Relaxed surfaces of CsRbMo3Tc3Sb3Se3 (P21/m)

Miller indices refer to the conventional cell with roughly a = 9.6 Å, b = 4.5 Å, c = 17.1 Å, beta = 91.0°. A slab's termination, or an adsorbate's site, needn't be the most stable one. Unless it was free, the lattice is the bulk crystal's, which may come from another functional.

A (001) slab (2 Cs, 6 Mo, 2 Rb, 6 Sb, 6 Se and 6 Tc atoms), relaxed in r2SCAN+rVV10:
28
Lattice="4.4906 0 0 0 9.6493 0 0 0 30.4503" pbc="T T F"
Cs 3.368 2.208 8.307
Sb 3.368 5.967 8.359
Sb 1.123 8.881 8.598
Tc 1.123 6.504 9.839
Tc 3.368 8.051 10.087
Sb 1.123 3.949 10.707
Tc 3.368 5.602 11.082
Mo 1.123 8.61 11.426
Se 3.368 0.442 11.643
Mo 1.123 6.168 12.453
Mo 3.368 7.688 12.662
Se 3.368 5.25 13.625
Rb 1.123 2.24 13.884
Se 1.123 8.275 14.059
Se 3.368 1.185 16.391
Rb 3.368 7.22 16.567
Se 1.123 4.21 16.825
Mo 1.123 1.772 17.789
Mo 3.368 3.292 17.997
Se 1.123 9.018 18.808
Mo 3.368 0.851 19.024
Tc 1.123 3.858 19.368
Sb 3.368 5.511 19.743
Tc 1.123 1.409 20.364
Tc 3.368 2.956 20.612
Sb 3.368 0.58 21.853
Sb 1.123 3.493 22.091
Cs 1.123 7.252 22.143

A (10-1) slab (4 Cs, 12 Mo, 4 Rb, 12 Sb, 12 Se and 12 Tc atoms), relaxed in r2SCAN+rVV10:
56
Lattice="4.4906 0 0 0 19.5718 0 0 0 30.5559" pbc="T T F"
Sb 3.368 1.531 8.218
Se 3.368 10.837 8.319
Cs 3.368 17.153 8.292
Sb 1.123 14.011 8.549
Rb 3.368 7.366 8.7
Se 1.123 4.669 8.871
Tc 1.123 2.259 9.745
Mo 1.123 11.424 9.657
Tc 3.368 12.904 9.827
Mo 3.368 3.697 10.009
Sb 1.123 19.26 10.613
Se 1.123 8.994 10.732
Tc 3.368 1.241 10.922
Mo 3.368 10.512 10.896
Tc 1.123 13.541 11.228
Mo 1.123 4.249 11.443
Sb 3.368 15.111 11.434
Se 3.368 5.738 11.722
Mo 1.123 11.136 12.296
Tc 1.123 1.795 12.353
Tc 3.368 12.595 12.457
Mo 3.368 3.256 12.618
Se 3.368 10.241 13.491
Sb 3.368 0.61 13.555
Cs 1.123 17.201 13.839
Rb 1.123 7.369 13.905
Sb 1.123 13.428 13.926
Se 1.123 3.76 14.014
Se 3.368 6.111 16.542
Sb 3.368 16.014 16.63
Rb 3.368 2.501 16.651
Cs 3.368 12.241 16.717
Sb 1.123 9.261 17.001
Se 1.123 19.201 17.065
Mo 1.123 6.614 17.938
Tc 1.123 16.847 18.099
Tc 3.368 8.076 18.203
Mo 3.368 18.306 18.259
Se 1.123 4.133 18.834
Mo 3.368 5.622 19.113
Sb 1.123 14.331 19.122
Tc 3.368 15.902 19.328
Tc 1.123 8.63 19.633
Mo 1.123 18.93 19.66
Se 3.368 0.876 19.824
Sb 3.368 10.182 19.943
Mo 1.123 6.173 20.547
Tc 1.123 16.539 20.729
Tc 3.368 7.612 20.81
Mo 3.368 18.019 20.899
Se 3.368 5.202 21.685
Rb 1.123 2.504 21.856
Sb 3.368 15.431 22.007
Se 1.123 18.606 22.237
Sb 1.123 8.34 22.338
Cs 1.123 12.29 22.264

A (101) slab (4 Cs, 12 Mo, 4 Rb, 12 Sb, 12 Se and 12 Tc atoms), relaxed in r2SCAN+rVV10:
56
Lattice="4.4906 0 0 0 19.3844 0 0 0 30.7328" pbc="T T F"
Se 1.123 4.054 8.247
Sb 1.123 13.283 8.223
Cs 1.123 0.064 8.289
Se 3.368 7.042 8.728
Rb 1.123 9.722 8.687
Sb 3.368 16.238 8.772
Mo 3.368 4.547 9.621
Mo 1.123 6.061 9.888
Tc 3.368 13.74 9.862
Tc 1.123 15.278 10.03
Sb 3.368 1.914 10.638
Tc 1.123 3.605 10.759
Se 3.368 11.364 10.847
Mo 1.123 12.848 11.035
Mo 3.368 6.581 11.329
Tc 3.368 15.838 11.473
Sb 1.123 17.531 11.509
Se 1.123 8.035 11.63
Tc 3.368 4.1 12.221
Tc 1.123 5.616 12.469
Mo 3.368 13.422 12.462
Mo 1.123 14.947 12.644
Sb 1.123 3.065 13.426
Se 1.123 12.492 13.663
Cs 3.368 19.325 13.925
Rb 3.368 9.739 14.035
Se 3.368 15.505 14.025
Sb 3.368 6.061 14.094
Sb 1.123 18.033 16.639
Se 1.123 8.589 16.708
Rb 1.123 14.354 16.698
Cs 1.123 4.768 16.808
Se 3.368 11.602 17.07
Sb 3.368 1.644 17.307
Mo 3.368 9.147 18.089
Mo 1.123 10.672 18.271
Tc 3.368 18.478 18.263
Tc 1.123 0.609 18.512
Se 3.368 16.059 19.103
Sb 3.368 6.563 19.223
Tc 1.123 8.255 19.26
Mo 1.123 17.513 19.403
Mo 3.368 11.246 19.697
Se 1.123 12.73 19.885
Tc 3.368 1.104 19.974
Sb 1.123 2.795 20.095
Tc 3.368 8.816 20.703
Mo 3.368 18.032 20.845
Tc 1.123 10.353 20.87
Mo 1.123 0.162 21.111
Sb 1.123 7.855 21.96
Rb 3.368 14.371 22.046
Se 1.123 17.051 22.005
Cs 3.368 4.645 22.443
Se 3.368 0.655 22.486
Sb 3.368 10.81 22.51

A (212) slab (8 Cs, 24 Mo, 8 Rb, 24 Sb, 24 Se and 24 Tc atoms), relaxed in r2SCAN+rVV10:
112
Lattice="13.1822 0 0 6.2574 18.1053 0 0 0 30.8366" pbc="T T F"
Se 14.043 13.667 8.292
Sb 4.462 5.102 8.408
Mo 13.748 16.094 9.054
Cs 3.751 1.402 9.236
Tc 4.163 7.581 9.333
Sb 7.34 0.67 9.548
Rb 13.714 10.563 9.545
Se 11.138 15.71 9.497
Sb 14.587 7.038 9.551
Se 3.959 10.024 9.908
Mo 15.423 14.682 10.191
Tc 5.822 6.135 10.461
Mo 12.909 14.186 10.642
Tc 3.306 5.62 10.814
Tc 15.169 17.028 10.817
Mo 5.593 8.482 11.112
Tc 12.615 16.761 11.285
Sb 1.327 3.8 11.4
Se 10.985 12.426 11.353
Mo 3.025 8.204 11.564
Cs 8.803 3.41 11.772
Sb 5.01 3.928 12.012
Se 14.697 12.778 11.96
Mo 10.675 14.987 12.001
Sb 17.158 15.709 12.044
Tc 14.223 6.396 12.217
Se 7.381 7.05 12.236
Rb 5.266 12.364 12.163
Cs 0.456 0.108 12.397
Sb 11.52 5.827 12.496
Se 8.083 14.585 12.536
Tc 14.449 15.247 12.567
Rb 10.285 9.238 12.74
Sb 10.4 17.72 12.727
Mo 4.831 6.636 12.801
Se 13.948 8.86 12.876
Mo 12.478 13.499 13.253
Sb 14.099 17.861 13.27
Tc 2.823 4.859 13.449
Se 4.516 9.148 13.517
Mo 9.874 13.084 13.691
Tc 13.391 4.419 13.842
Tc 12.165 16.045 13.924
Mo 2.55 7.382 14.129
Se 7.913 11.307 14.333
Tc 9.564 15.59 14.359
Sb 11.432 2.572 14.489
Mo 13.109 6.951 14.547
Sb 1.922 2.692 14.99
Se 11.639 11.619 14.977
Mo 7.614 13.847 15.073
Cs 5.594 2.2 15.25
Tc 11.148 5.182 15.233
Rb 15.309 11.223 15.159
Se 4.303 5.83 15.306
Sb 14.057 14.683 15.311
Sb 8.442 4.592 15.526
Se 5.014 13.446 15.53
Tc 11.351 14.093 15.604
Cs 16.905 17.075 15.587
Rb 7.19 8.052 15.678
Mo 14.885 5.429 15.763
Sb 7.395 16.584 15.847
Se 10.86 7.656 15.859
Mo 9.39 12.325 16.289
Sb 11.067 16.704 16.348
Tc 12.935 3.686 16.478
Se 14.586 7.969 16.504
Mo 6.766 11.894 16.708
Tc 10.334 3.231 16.913
Tc 9.109 14.856 16.995
Mo 12.625 6.192 17.146
Se 4.801 10.127 17.32
Tc 6.494 14.416 17.387
Sb 8.4 1.414 17.567
Mo 10.021 5.777 17.583
Se 8.551 10.415 17.961
Mo 4.485 12.64 18.036
Sb 12.099 1.555 18.11
Rb 12.214 10.038 18.096
Tc 8.05 4.028 18.269
Se 14.416 4.691 18.301
Sb 10.979 13.448 18.341
Cs 2.604 1.062 18.44
Se 15.118 12.225 18.601
Tc 8.276 12.88 18.619
Rb 4.051 6.912 18.673
Sb 5.341 3.566 18.793
Mo 11.824 4.288 18.835
Sb 17.489 15.347 18.824
Se 7.802 6.497 18.876
Cs 13.696 15.866 19.065
Mo 6.291 11.071 19.272
Sb 7.99 15.475 19.437
Se 11.514 6.849 19.484
Tc 9.884 2.514 19.551
Mo 16.906 10.793 19.725
Tc 7.33 2.247 20.019
Tc 6.011 13.655 20.023
Mo 9.59 5.09 20.194
Tc 16.677 13.141 20.376
Mo 7.076 4.593 20.645
Se 5.358 9.252 20.929
Sb 8.902 0.5 21.288
Se 11.361 3.566 21.34
Rb 8.785 8.713 21.291
Sb 7.912 12.238 21.286
Tc 5.154 11.694 21.504
Cs 18.748 17.873 21.6
Mo 8.751 3.182 21.782
Sb 18.037 14.174 22.429
Se 8.456 5.609 22.544

A (21-2) slab (8 Cs, 24 Mo, 8 Rb, 24 Sb, 24 Se and 24 Tc atoms), relaxed in r2SCAN+rVV10:
112
Lattice="13.1822 0 0 -5.9804 18.1986 0 0 0 30.7984" pbc="T T F"
Sb 5.519 4.047 8.189
Se -4.05 12.449 8.447
Cs 2.843 1.489 9.154
Mo 7.066 6.021 9.23
Tc -2.695 14.423 9.175
Sb -4.932 16.102 9.474
Se 4.871 7.524 9.632
Rb 6.554 10.556 9.605
Sb -1.118 16.513 9.606
Se 8.67 7.914 9.91
Tc 7.178 3.827 10.286
Mo -2.369 12.29 10.333
Tc 5.055 5.217 10.688
Mo 8.602 13.623 10.73
Tc -0.988 14.212 10.959
Mo 8.675 5.607 11.064
Sb 2.343 5.033 11.301
Se 6.002 13.684 11.423
Tc -3.041 15.74 11.391
Mo 6.636 7.22 11.515
Cs 1.661 17.716 11.765
Sb 5.172 2.796 11.914
Se 8.921 11.357 12.047
Sb 8.959 3.093 12.147
Mo 3.948 7.235 12.101
Se -0.552 12.012 12.128
Tc 7.437 15.718 12.086
Rb -1.91 8.738 12.159
Cs -0.485 2.797 12.472
Sb 5.277 17.421 12.461
Se 1.7 8.623 12.596
Tc 6.834 4.846 12.698
Rb 3.08 11.885 12.693
Mo -2.733 13.395 12.689
Sb -4.201 17.88 12.671
Se 5.456 9.272 12.856
Tc 4.171 4.887 13.326
Mo 7.763 13.433 13.334
Sb -1.227 15.65 13.384
Se 8.318 6.784 13.463
Tc 2 6.357 13.75
Mo 5.559 14.915 13.744
Tc -3.941 15.5 14.024
Mo 5.702 6.914 14.056
Sb -0.738 6.132 14.377
Se 2.926 14.96 14.373
Tc 7.053 16.974 14.441
Mo 3.5 8.382 14.474
Sb 2.239 3.941 15.022
Se 5.808 12.597 14.998
Cs 4.492 0.799 15.095
Mo 0.81 8.384 15.124
Tc 4.376 16.947 15.101
Rb 8.135 9.978 15.18
Se -3.615 13.257 15.235
Sb 5.938 4.388 15.326
Sb 8.188 0.455 15.472
Se -1.422 9.785 15.563
Rb 0.011 13.064 15.618
Cs 9.635 4.044 15.703
Tc 3.77 6.094 15.698
Mo 7.336 14.657 15.674
Sb 11.887 0.902 15.777
Se 2.338 10.445 15.8
Mo 4.647 14.66 16.324
Tc 1.093 6.068 16.358
Se 5.22 8.081 16.425
Sb -4.298 16.91 16.422
Mo 2.444 16.127 16.743
Tc -1.095 7.541 16.775
Tc 6.146 16.685 17.049
Mo 2.587 8.126 17.054
Se -0.172 16.257 17.335
Sb 9.373 7.391 17.415
Mo 0.383 9.609 17.464
Tc 3.975 18.154 17.473
Se 2.69 13.77 17.943
Sb -0.835 5.162 18.128
Mo -2.303 9.647 18.11
Rb 5.066 11.157 18.106
Tc 1.312 18.196 18.1
Se 6.446 14.419 18.202
Cs 1.43 2.046 18.326
Sb 2.869 5.621 18.337
Rb -3.126 14.303 18.639
Sb 5.167 1.75 18.652
Tc 0.709 7.323 18.712
Se 8.699 11.03 18.671
Mo 4.198 15.807 18.697
Se -0.775 11.685 18.751
Sb 8.955 2.047 18.884
Cs 6.486 5.326 19.033
Mo 1.51 15.821 19.283
Tc -1.995 7.302 19.407
Se 2.144 9.358 19.376
Sb 5.803 18.009 19.498
Mo -0.528 17.434 19.734
Tc 9.134 8.829 19.839
Mo -0.456 9.419 20.068
Tc 3.092 17.825 20.11
Tc 6.949 1.016 20.513
Mo -2.667 10.752 20.465
Se -0.524 15.128 20.888
Sb 9.264 6.528 21.193
Rb 1.592 12.486 21.193
Se 3.276 15.517 21.167
Sb -0.104 6.939 21.324
Cs 11.283 3.354 21.645
Tc -2.341 8.619 21.623
Mo 1.08 17.02 21.569
Se -0.987 10.592 22.351
Sb 8.608 0.796 22.609

A (111) slab (6 Cs, 18 Mo, 6 Rb, 18 Sb, 18 Se and 18 Tc atoms), relaxed in r2SCAN+rVV10:
84
Lattice="10.643 0 0 2.0662 17.3837 0 0 0 28.6763" pbc="T T F"
Sb 9.97 3.197 8.284
Se 5.579 11.38 8.258
Mo 5.24 13.868 8.787
Tc 9.702 5.757 8.958
Sb 4.94 16.584 9.005
Se 9.386 8.232 9.293
Mo 7.317 12.755 9.542
Cs 11.911 16.924 9.614
Tc 1.111 4.601 9.707
Rb 5.784 8.395 9.944
Tc 6.987 15.151 9.939
Sb 7.201 5.082 10.042
Se 2.912 13.37 10.01
Mo 11.463 7.002 10.124
Cs 4.675 2.335 10.331
Rb 11.014 10.963 10.746
Mo 5.098 12.153 10.743
Sb 9.381 14.178 10.652
Tc 9.517 3.968 10.849
Se 3.003 5.874 10.811
Tc 4.714 14.761 11.159
Mo 9.171 6.604 11.336
Se 7.317 11.068 11.637
Sb 1.026 2.58 11.658
Tc 6.989 13.584 12.007
Sb 8.087 2.064 12.241
Mo 0.783 5.364 12.156
Se 3.649 10.373 12.173
Sb 6.571 16.238 12.475
Se 11.042 7.925 12.635
Mo 3.264 12.974 12.626
Tc 7.684 4.741 12.768
Sb 2.915 15.766 13.058
Se 7.306 7.247 13.156
Mo 5.488 11.811 13.446
Tc 9.92 3.569 13.599
Sb 5.257 3.985 13.886
Se 11.612 12.458 13.897
Tc 5.101 14.401 13.89
Cs 9.984 15.995 13.922
Mo 9.539 6.13 14.01
Rb 3.725 7.346 13.996
Rb 8.984 10.038 14.68
Mo 3.17 11.253 14.667
Cs 2.725 1.388 14.754
Tc 7.609 2.983 14.786
Se 1.098 4.926 14.779
Sb 7.452 13.398 14.79
Tc 2.789 13.814 15.077
Mo 7.221 5.573 15.231
Se 5.403 10.136 15.52
Sb 9.794 1.618 15.618
Tc 5.026 12.643 15.909
Mo 9.445 4.41 16.05
Se 1.667 9.459 16.041
Sb 6.139 1.145 16.201
Sb 4.623 15.32 16.436
Se 9.061 7.01 16.503
Mo 11.926 12.02 16.52
Tc 5.72 3.8 16.67
Se 5.392 6.315 17.039
Sb 11.683 14.804 17.018
Mo 3.538 10.78 17.341
Tc 7.995 2.623 17.517
Tc 3.192 13.415 17.827
Mo 7.611 5.231 17.933
Rb 1.695 6.421 17.93
Se 9.706 11.51 17.866
Sb 3.329 3.206 18.024
Cs 8.034 15.048 18.345
Mo 1.246 10.382 18.553
Sb 5.509 12.302 18.634
Tc 5.722 2.233 18.738
Se 9.797 4.013 18.666
Rb 6.926 8.989 18.733
Tc 11.598 12.783 18.969
Cs 0.798 0.459 19.062
Mo 5.392 4.628 19.134
Se 3.323 9.151 19.384
Sb 7.769 0.799 19.671
Tc 3.007 11.627 19.719
Mo 7.469 3.516 19.89
Se 7.13 6.003 20.418
Sb 2.739 14.187 20.393

A (11-1) slab (6 Cs, 18 Mo, 6 Rb, 18 Sb, 18 Se and 18 Tc atoms), relaxed in r2SCAN+rVV10:
84
Lattice="10.643 0 0 -1.7232 17.421 0 0 0 28.6732" pbc="T T F"
Sb 5.366 3.755 8.173
Se -0.77 11.66 8.313
Tc 0.954 13.412 8.8
Mo 7.361 5.42 8.938
Sb 2.806 15.309 8.98
Se 9.288 7.073 9.34
Cs 2.705 1.264 9.493
Tc 7.51 3.088 9.647
Mo 1.347 11.13 9.593
Sb -0.868 15.234 9.922
Rb 7.335 9.942 9.962
Tc 3.054 12.845 9.982
Se 5.534 6.993 10.14
Mo 9.367 4.622 10.169
Cs 6.192 15.963 10.327
Rb 1.938 7.333 10.736
Se 3.554 10.483 10.732
Mo -0.498 12.581 10.738
Sb 9.647 1.937 10.773
Tc 5.77 4.548 10.822
Tc 1.391 14.462 11.154
Mo 7.732 6.301 11.362
Sb 5.926 1.983 11.647
Se -0.083 10.134 11.666
Mo 1.795 11.944 12.043
Tc 7.996 3.775 12.156
Sb 3.385 4.33 12.217
Se 7.87 12.732 12.168
Sb 3.665 13.971 12.516
Tc -0.997 14.538 12.626
Se 9.85 5.47 12.652
Mo 5.337 6.395 12.738
Sb 0.851 16.497 12.946
Se 7.201 8.218 13.183
Mo -0.588 12.092 13.462
Tc 5.686 3.902 13.589
Sb 7.853 16.314 13.806
Rb 5.208 10.976 13.945
Tc 1.246 13.942 13.912
Cs 0.838 2.318 14.038
Mo 7.543 5.734 14.023
Se 3.451 7.825 13.97
Mo 8.23 13.627 14.65
Cs 4.293 17.043 14.635
Rb -0.077 8.385 14.728
Se 1.68 11.536 14.704
Tc 3.885 5.419 14.761
Sb 7.92 3.048 14.867
Tc -0.556 15.459 15.085
Mo 5.718 7.269 15.211
Se 8.572 11.143 15.491
Sb 4.28 2.864 15.727
Mo -0.206 12.966 15.935
Tc 6.127 4.823 16.047
Se 5.923 13.891 16.022
Sb 1.465 5.39 16.157
Se 7.904 6.629 16.505
Sb 1.746 15.032 16.456
Tc 7.777 15.586 16.517
Mo 3.336 7.417 16.63
Se 5.214 9.227 17.007
Sb -0.796 17.378 17.026
Mo 8.042 13.06 17.312
Tc 3.739 4.899 17.519
Sb 7.85 0.003 17.9
Mo 5.628 6.781 17.935
Se 1.577 8.879 17.941
Rb 3.192 12.028 17.937
Tc -0.639 14.813 17.852
Cs 9.582 3.398 18.346
Se -0.404 12.368 18.533
Mo 6.407 14.739 18.504
Tc 2.076 6.516 18.691
Rb 8.438 9.419 18.711
Sb 5.999 4.127 18.751
Tc 8.264 16.274 19.027
Mo 3.783 8.231 19.08
Cs 4.149 0.676 19.18
Se 6.485 12.288 19.333
Sb 2.324 4.052 19.693
Mo 8.412 13.941 19.735
Tc 4.176 5.95 19.873
Se 5.9 7.701 20.36
Sb -0.236 15.606 20.5

A (11-1) slab (6 Cs, 18 Mo, 6 Rb, 18 Sb, 18 Se and 18 Tc atoms), relaxed in r2SCAN+rVV10:
84
Lattice="10.643 0 0 -1.7232 17.421 0 0 0 28.6732" pbc="T T F"
Sb 5.378 3.715 8.172
Se -0.785 11.691 8.322
Tc 0.945 13.435 8.82
Mo 7.349 5.421 8.921
Sb 2.796 15.332 9.01
Se 9.259 7.102 9.313
Cs 2.732 1.297 9.543
Tc 7.54 3.091 9.632
Mo 1.334 11.146 9.595
Sb -0.867 15.252 9.943
Rb 7.309 9.951 9.967
Tc 3.045 12.856 9.995
Mo 9.373 4.654 10.136
Se 5.519 6.979 10.132
Cs 6.192 16.014 10.356
Sb 9.709 1.985 10.745
Rb 1.922 7.338 10.731
Se 3.542 10.489 10.728
Tc 5.781 4.533 10.815
Mo -0.507 12.586 10.759
Tc 1.388 14.465 11.181
Mo 7.728 6.303 11.343
Sb 5.995 1.967 11.649
Se -0.098 10.138 11.659
Tc 8.017 3.777 12.135
Mo 1.781 11.941 12.053
Sb 3.376 4.357 12.216
Se 7.859 12.759 12.176
Sb 3.67 13.958 12.528
Se 9.852 5.494 12.633
Tc -0.996 14.548 12.639
Mo 5.339 6.392 12.73
Sb 0.879 16.494 12.976
Se 7.213 8.212 13.18
Mo -0.596 12.094 13.464
Tc 5.679 3.896 13.568
Sb 7.868 16.333 13.822
Tc 1.245 13.925 13.919
Cs 0.832 2.329 14.025
Mo 7.547 5.718 14.008
Se 3.47 7.844 13.967
Rb 5.221 10.975 13.951
Cs 4.298 17.032 14.649
Rb -0.091 8.386 14.722
Se 1.661 11.517 14.706
Mo 8.227 13.643 14.665
Tc 3.885 5.436 14.754
Sb 7.906 3.028 14.851
Tc -0.549 15.466 15.105
Mo 5.726 7.267 15.209
Se 8.56 11.149 15.493
Sb 4.251 2.867 15.697
Mo -0.209 12.969 15.944
Tc 6.127 4.813 16.034
Se 5.921 13.867 16.04
Sb 1.46 5.403 16.146
Se 7.914 6.602 16.497
Sb 1.755 15.004 16.457
Tc 7.756 15.584 16.538
Mo 3.349 7.42 16.62
Se 5.229 9.223 17.014
Sb -0.864 17.394 17.024
Mo 8.045 13.058 17.331
Tc 3.742 4.896 17.492
Mo 5.638 6.775 17.915
Se 1.588 8.872 17.946
Rb 3.208 12.023 17.942
Tc -0.65 14.828 17.858
Sb 6.065 17.376 17.928
Cs 9.581 3.347 18.317
Se -0.389 12.382 18.541
Mo 6.4 14.707 18.537
Sb 5.998 4.109 18.73
Tc 2.085 6.505 18.679
Rb 8.465 9.41 18.706
Tc 8.234 16.27 19.041
Cs 4.121 0.643 19.13
Mo 3.796 8.216 19.079
Se 6.514 12.259 19.361
Sb 2.334 4.029 19.663
Mo 8.424 13.94 19.752
Tc 4.186 5.926 19.853
Se 5.915 7.671 20.351
Sb -0.247 15.647 20.501

A (012) slab (6 Cs, 18 Mo, 6 Rb, 18 Sb, 18 Se and 18 Tc atoms), relaxed in r2SCAN+rVV10:
84
Lattice="9.6493 0 0 0.1892 19.1552 0 0 0 28.7567" pbc="T T F"
Sb 8.871 5.361 8.175
Se 4.421 14.734 8.347
Mo 2.067 15.537 8.832
Tc 6.64 6.53 8.988
Se 9.333 16.38 9.134
Sb 4.149 7.435 9.232
Cs 2.372 4.01 9.603
Mo 8.674 7.743 9.631
Tc 3.976 16.884 9.569
Rb 7.45 13.509 9.908
Tc 1.673 17.682 9.957
Sb 6.046 4.078 10.144
Mo 6.423 8.678 10.118
Se 1.451 13.236 10.08
Cs 7.32 0.355 10.328
Sb 3.485 0.175 10.613
Se 8.475 10.105 10.742
Mo 3.55 14.673 10.796
Tc 8.222 5.585 10.902
Rb 2.383 10.05 10.856
Mo 1.015 15.552 11.235
Tc 5.718 6.5 11.372
Se 0.606 6.939 11.639
Sb 5.677 16.236 11.726
Tc 3.115 17.046 12.029
Mo 7.877 7.902 12.139
Sb 9.217 3.307 12.185
Se 4.502 12.655 12.289
Se 5.435 8.708 12.63
Sb 0.649 17.964 12.591
Mo 2.002 13.415 12.717
Tc 6.753 4.267 12.776
Sb 4.14 4.974 13.055
Se 9.219 14.276 13.125
Tc 4.053 14.872 13.534
Mo 8.803 5.743 13.568
Cs 2.476 1.739 13.936
Tc 1.56 15.68 13.94
Sb 6.274 1.861 13.984
Mo 6.34 6.585 14.003
Se 1.434 11.105 13.977
Rb 7.407 11.341 13.989
Tc 8.278 3.476 14.816
Rb 2.431 7.814 14.768
Se 8.404 8.051 14.78
Mo 3.498 12.57 14.753
Sb 3.565 17.295 14.772
Cs 7.363 17.416 14.821
Tc 5.785 4.283 15.223
Mo 1.035 13.412 15.189
Se 0.62 4.879 15.631
Sb 5.698 14.181 15.701
Mo 7.836 5.74 16.04
Tc 3.086 14.888 15.981
Se 4.404 10.447 16.127
Sb 9.189 1.191 16.165
Se 5.337 6.5 16.468
Mo 1.962 11.253 16.617
Sb 0.622 15.848 16.572
Tc 6.723 2.11 16.728
Sb 4.162 2.919 17.031
Se 9.232 12.216 17.118
Tc 4.121 12.655 17.384
Mo 8.823 3.604 17.521
Rb 7.455 9.105 17.901
Tc 1.616 13.571 17.854
Mo 6.289 4.482 17.961
Se 1.363 9.051 18.015
Sb 6.354 18.98 18.144
Cs 2.518 18.8 18.428
Mo 3.415 10.477 18.638
Sb 3.793 15.077 18.612
Se 8.387 5.919 18.677
Tc 8.165 1.473 18.8
Rb 2.389 5.646 18.849
Mo 1.165 11.412 19.126
Tc 5.863 2.271 19.187
Cs 7.466 15.145 19.153
Sb 5.689 11.72 19.525
Se 0.506 2.775 19.623
Tc 3.199 12.625 19.768
Mo 7.771 3.619 19.924
Se 5.418 4.421 20.409
Sb 0.968 13.794 20.582

A (013) slab (6 Cs, 18 Mo, 6 Rb, 18 Sb, 18 Se and 18 Tc atoms), relaxed in r2SCAN+rVV10 with the first 38 atoms held:
84
Lattice="9.6493 0 0 0.1892 21.6274 0 0 0 29.8233" pbc="T T F"
Mo 1.016 21.442 12.858
Sb 3.455 3.638 13.032
Sb 4.171 10.765 12.967
Se 5.436 14.453 13.033
Cs 7.193 3.781 13.146
Cs 2.456 7.408 13.164
Sb 5.479 0.423 13.343
Sb 6.194 7.551 13.278
Se 4.403 18.363 13.277
Mo 8.823 11.374 13.452
Tc 2.909 1.078 13.864
Mo 1.951 19.091 13.857
Mo 6.369 12.154 14.073
Tc 8.277 8.912 14.362
Se 9.192 19.876 14.481
Sb 0.497 2.011 14.607
Se 1.377 16.594 14.738
Rb 2.462 13.254 14.949
Rb 7.377 16.765 14.875
Tc 4.02 20.348 14.857
Tc 5.819 9.671 14.966
Se 8.462 13.425 15.085
Sb 9.153 6.38 15.216
Se 0.646 10.143 15.342
Tc 1.561 21.107 15.461
Mo 3.47 17.865 15.751
Tc 6.74 7.314 15.959
Mo 7.887 10.928 15.967
Mo 1.016 18.645 16.371
Sb 3.455 0.841 16.545
Sb 4.171 7.968 16.48
Se 5.436 11.655 16.546
Cs 7.193 0.984 16.659
Cs 2.456 4.611 16.677
Sb 6.194 4.754 16.791
Se 4.403 15.566 16.79
Sb 5.668 19.254 16.856
Mo 8.823 8.577 16.965
Sb 8.895 11.938 8.104
Tc 6.652 12.916 9.11
Cs 2.374 10.506 9.426
Sb 4.168 13.782 9.495
Sb 6.091 10.295 9.846
Se 4.354 21.244 9.782
Mo 8.678 14.021 9.935
Mo 1.816 0.289 10.459
Mo 6.437 14.854 10.578
Tc 8.243 11.677 10.837
Se 9.088 1.042 10.989
Rb 7.427 19.65 11.15
Se 1.401 19.406 11.241
Tc 3.738 1.472 11.422
Se 8.477 16.162 11.436
Tc 5.736 12.492 11.459
Rb 2.348 16.098 11.468
Sb 9.167 9.172 11.704
Se 0.622 12.894 11.787
Tc 1.45 2.165 11.995
Mo 3.519 20.665 12.176
Tc 6.746 10.081 12.477
Mo 7.889 13.75 12.452
Tc 3.092 19.938 17.346
Mo 1.949 16.269 17.372
Mo 6.319 9.354 17.647
Tc 8.2 6.227 17.828
Se 9.217 17.125 18.036
Sb 0.671 20.847 18.119
Tc 5.911 6.919 18.401
Se 1.361 13.857 18.387
Rb 7.49 13.921 18.355
Tc 4.102 17.527 18.364
Se 8.437 10.613 18.582
Rb 2.412 10.369 18.673
Se 0.562 7.35 18.835
Tc 1.595 18.342 18.986
Mo 3.401 15.165 19.246
Mo 7.833 8.103 19.364
Mo 1.16 15.998 19.888
Se 5.484 8.775 20.041
Sb 3.747 19.724 19.978
Sb 5.671 16.237 20.328
Cs 7.464 19.513 20.398
Tc 3.187 17.103 20.714
Sb 0.943 18.081 21.719
